Relaxed surfaces of ScWC2 (Fd-3m)

Miller indices refer to the conventional cell with roughly a = 8.9 Å. A slab's termination, or an adsorbate's site, needn't be the most stable one. Unless it was free, the lattice is the bulk crystal's, which may come from another functional.

A (100) slab (16 C, 8 Sc and 8 W atoms), relaxed in RPBE:
32
Lattice="6.3536 0 0 0 6.3536 0 0 0 21.7501" pbc="T T F"
C 0.134 0 7.432
C 3.043 0 7.432
Sc 4.765 1.591 7.472
C 0.105 3.177 7.507
C 3.072 3.177 7.507
Sc 4.765 4.762 7.472
W 1.588 1.571 7.713
W 1.588 4.782 7.713
C 1.588 1.651 9.676
C 1.588 4.703 9.676
Sc 3.225 0 9.8
Sc 6.305 0 9.8
C 4.765 1.653 9.756
W 3.271 3.177 9.787
W 6.26 3.177 9.787
C 4.765 4.7 9.756
Sc 1.588 1.637 11.95
Sc 1.588 4.717 11.95
W 4.765 1.682 11.963
C 3.242 3.177 11.995
C 6.289 3.177 11.995
W 4.765 4.671 11.963
C 3.239 0 12.074
C 6.291 0 12.074
W 0.017 0 14.037
W 3.16 0 14.037
C 4.765 1.483 14.244
C 4.765 4.87 14.244
C 1.588 1.454 14.318
Sc 3.18 3.177 14.278
Sc 6.351 3.177 14.278
C 1.588 4.899 14.318

A (100) slab with H added as an adsorbate (16 C, 1 H, 8 Sc and 8 W atoms), relaxed in RPBE with the first 16 atoms held:
33
Lattice="6.3536 0 0 0 6.3536 0 0 0 21.7501" pbc="T T F"
C 0.134 0 6.182
C 3.043 0 6.182
Sc 4.765 1.591 6.222
Sc 4.765 4.762 6.222
C 0.105 3.177 6.257
C 3.072 3.177 6.257
W 1.588 1.571 6.463
W 1.588 4.782 6.463
C 1.588 1.651 8.426
C 1.588 4.703 8.426
C 4.765 1.653 8.506
W 3.271 3.177 8.537
W 6.26 3.177 8.537
C 4.765 4.7 8.506
Sc 3.225 0 8.55
Sc 6.305 0 8.55
Sc 1.588 1.644 10.687
W 4.765 1.697 10.698
C 3.221 3.182 10.74
C 6.309 3.182 10.74
W 4.765 4.646 10.688
Sc 1.588 4.712 10.718
C 3.244 0 10.818
C 6.286 0 10.818
W 3.225 0.057 12.763
W 6.305 0.058 12.764
C 4.765 1.499 13.018
Sc 3.197 3.177 12.992
Sc 6.333 3.177 12.992
C 4.765 4.897 13.012
C 1.588 1.436 13.07
C 1.588 4.885 13.17
H 1.589 4.59 14.258

A (100) slab with H added as an adsorbate (16 C, 1 H, 8 Sc and 8 W atoms), relaxed in RPBE with the first 16 atoms held:
33
Lattice="6.3536 0 0 0 6.3536 0 0 0 21.7501" pbc="T T F"
C 0.134 0 6.182
C 3.043 0 6.182
Sc 4.765 1.591 6.222
Sc 4.765 4.762 6.222
C 0.105 3.177 6.257
C 3.072 3.177 6.257
W 1.588 1.571 6.463
W 1.588 4.782 6.463
C 1.588 1.651 8.426
C 1.588 4.703 8.426
C 4.765 1.653 8.506
W 3.271 3.177 8.537
W 6.26 3.177 8.537
C 4.765 4.7 8.506
Sc 3.225 0 8.55
Sc 6.305 0 8.55
Sc 1.588 1.631 10.691
W 4.765 1.701 10.719
C 3.227 3.172 10.738
C 6.304 3.172 10.738
Sc 1.588 4.709 10.676
W 4.765 4.66 10.694
C 3.243 6.35 10.827
C 6.288 6.35 10.827
W 0.046 6.311 12.778
W 3.131 6.311 12.778
Sc 0.021 3.194 12.989
Sc 3.156 3.194 12.989
C 4.765 4.855 13.005
C 1.588 1.423 13.072
C 4.765 1.437 13.073
C 1.588 4.869 13.055
H 4.765 2.043 14.033
